Monoclinic La2CuP2O from first principles

The starting structure is a guess, made by putting other elements into another crystal's structure, and relaxing or resizing it with learned potentials.

Method
r2SCAN: meta-GGA DFT (VASP), gave the structure
HSE06: hybrid DFT (VASP), at the r2SCAN geometry
PBEsol: plane-wave DFT (VASP), relaxed for itself
MACE-MPA-0: machine-learned potential, relaxed for itself

Computing times, on virtual CPUs of a shared Intel Xeon server
Method | k-points | One run
r2SCAN (VASP) | 8×8×8 | 22 min on 16 CPUs
PBEsol (VASP) | 8×8×8 | 5.9 min on 16 CPUs
HSE06 (VASP) | 4×4×4 | 68 min on 16 CPUs
MACE-MPA-0 | n/a | under 1 s on 1 CPU
One run is the wall time to compute the 12-atom cell from scratch, at fixed geometry with those k-points, plus any analysis of its bands, orbitals and charges, which differs between methods.

The formation energy's elemental references include orthorhombic P. The density of states is a broadened average over interpolated bands, and can be 20% or more from the value at the Fermi level itself.

Structure
{"space_group": "C2/m (No. 12)", "abc_angstrom": [15.107, 4.152, 10.034], "angles": [90, 129.92, 90], "sites": [["O", "4i", 0.2777, 0, 0.4242], ["P", "4i", 0.1438, 0, 0.7737], ["P", "4i", 0.5351, 0, 0.1367], ["Cu", "4i", 0.4055, 0, 0.1894], ["La", "4i", 0.1287, 0, 0.4517], ["La", "4i", 0.173, 0, 0.1132]]}

Properties
Property | Method and value
Band gap (eV) | r2SCAN gives 0.07, HSE06 gives 0.35, PBEsol gives 0.00
Formation energy (eV/atom) | r2SCAN gives −1.970, PBEsol gives −1.799, MACE-MPA-0 gives −1.820
Volume per atom (Å³) | r2SCAN gives 20.11, PBEsol gives 19.40, MACE-MPA-0 gives 20.03
Bulk modulus (GPa) | MACE-MPA-0 gives 89
Density of states within 0.4 eV of E_F (states/eV per atom) | PBEsol gives 0.12

Stability
At 0 K, MACE-MPA-0 finds no imaginary vibration in a supercell of 24 atoms.